Relaxed structures from a DFT study of a free-standing (101) film of 5 cation layers cut from tetragonal (P42/nmc) ZrO2; indexed on a 3.6 × 3.6 × 5.2 Å cell, with 4 × (O replaced by 2 F) on each face per 45 Å² cell

They can include metastable forms, forms that only their symmetry keeps from distorting, and reference structures, such as a clean host or a free molecule. Many lattices were held, and may come from another functional. Learned potentials proposed many of the starting structures, and made any amorphous part.

A film (16 F, 32 O and 20 Zr atoms), relaxed in r2SCAN+rVV10:
68
Lattice="7.1895 0 0 3.5947 6.3247 0 0 0 30.4" pbc="T T F"
F 5.739 1.098 7.023
F 7.932 2.588 7.704
F 9.34 4.66 7.8
F 4.323 6.107 7.76
F 3.495 2.424 7.974
O 7.1 6.227 8.282
Zr 1.903 1.154 8.78
Zr 5.225 1.318 8.807
O 5.547 3.49 8.864
Zr 7.477 4.366 8.985
Zr 3.757 4.547 9.183
F 1.96 3.173 9.722
F 7.146 1.659 9.769
O 9.203 5.857 9.914
O 5.099 5.952 10.062
F 3.56 1.473 10.19
O 7.225 4.318 11.024
O 3.749 4.178 11.173
O 5.433 1.618 11.737
O 1.737 1.57 11.904
Zr 8.969 5.696 12.016
Zr 5.343 5.689 12.131
Zr 3.573 2.404 12.288
Zr 7.175 2.531 12.255
O 3.619 0.091 12.733
O 7.131 0.003 12.827
O 5.495 3.844 13.089
O 8.995 3.882 13.052
O 3.633 2.316 14.284
O 7.231 2.322 14.273
O 5.397 5.989 14.582
O 8.969 5.953 14.711
Zr 5.39 3.687 15.134
Zr 8.969 3.719 15.142
Zr 7.187 0.445 15.192
Zr 3.58 0.437 15.262
O 3.609 4.489 15.735
O 7.157 4.509 15.708
O 1.849 1.835 16.09
O 5.424 1.816 16.081
O 3.597 0.272 17.333
O 7.314 0.289 17.253
O 8.94 4.151 17.535
O 5.401 4.047 17.627
Zr 1.779 1.617 18.1
Zr 5.359 1.74 18.083
Zr 3.547 4.794 18.238
Zr 7.17 4.755 18.334
O 3.532 2.578 18.48
O 7.224 2.531 18.592
O 9.154 6.298 19.192
O 5.413 6.146 19.336
F 5.374 2.657 20.178
O 3.305 4.526 20.305
O 7.402 4.604 20.441
F 3.751 0.963 20.636
F 1.739 2.483 20.583
Zr 9.141 5.922 21.181
Zr 5.665 6.098 21.369
O 7.336 0.656 21.511
Zr 7.021 2.831 21.585
Zr 3.694 2.982 21.566
O 5.297 4.234 22.079
F 5.279 1.716 22.394
F 2.528 1.556 22.647
F 2.502 4.343 22.591
F 7.528 5.8 22.557
F 7.516 3.037 23.377

A film (16 F, 32 O and 20 Zr atoms), relaxed in r2SCAN+rVV10:
68
Lattice="7.1895 0 0 3.5947 6.3247 0 0 0 31.2" pbc="T T F"
F 5.379 1.49 7.02
F 2.895 4.268 7.72
F 2.961 1.563 8.23
F 7.672 2.884 8.189
O 7.199 0.364 8.746
F 7.952 5.772 8.67
Zr 5.348 1.405 8.882
O 5.189 3.516 8.913
Zr 3.632 4.758 9.401
Zr 1.527 1.459 9.605
Zr 6.95 4.236 9.626
F 9.101 3.576 9.987
O 5.505 5.786 10.196
O 6.83 2.249 10.4
F 3.809 1.554 10.453
F 9.34 5.982 10.678
O 3.971 4.094 11.45
O 7.244 4.469 11.665
O 1.731 1.648 11.805
Zr 5.309 5.569 12.387
O 5.309 1.567 12.504
Zr 3.519 2.493 12.619
Zr 7.094 2.474 12.559
Zr 8.822 5.788 12.74
O 7.196 0.037 12.971
O 3.349 0.197 13.285
O 5.49 3.845 13.534
O 9.142 3.848 13.462
O 7.487 2.142 14.553
O 3.625 2.37 14.789
O 8.952 6.209 14.871
O 5.191 5.893 15.126
Zr 3.419 0.375 15.526
Zr 8.878 3.485 15.526
Zr 5.231 3.765 15.587
Zr 7.089 0.523 15.727
O 7.169 4.503 15.71
O 3.352 4.574 16.244
O 1.819 1.654 16.566
O 5.753 2.033 16.623
O 3.99 0.113 17.518
O 5.376 4.428 17.808
O 7.196 0.363 17.897
O 8.667 3.85 17.892
Zr 3.345 4.643 18.373
O 3.568 2.555 18.501
Zr 5.274 1.468 18.56
Zr 1.621 1.734 18.615
Zr 7.048 4.863 18.787
O 6.962 2.625 19.389
O 8.996 5.844 19.573
O 2.323 0.138 19.702
F 4.175 4.512 20.306
F 2.044 2.695 20.61
O 4.943 1.804 20.756
F 7.297 0.592 21.094
O 7.203 4.666 21.057
Zr 6.784 2.676 21.555
Zr 8.652 6.2 21.554
Zr 5.357 5.694 21.754
O 3.308 0.596 22.321
Zr 3.456 2.675 22.312
O 5.277 3.737 22.427
F 9.822 4.69 22.354
F 8.353 2.567 22.832
F 5.854 1.217 22.971
F 4.613 6.179 23.434
F 3.471 2.652 24.18
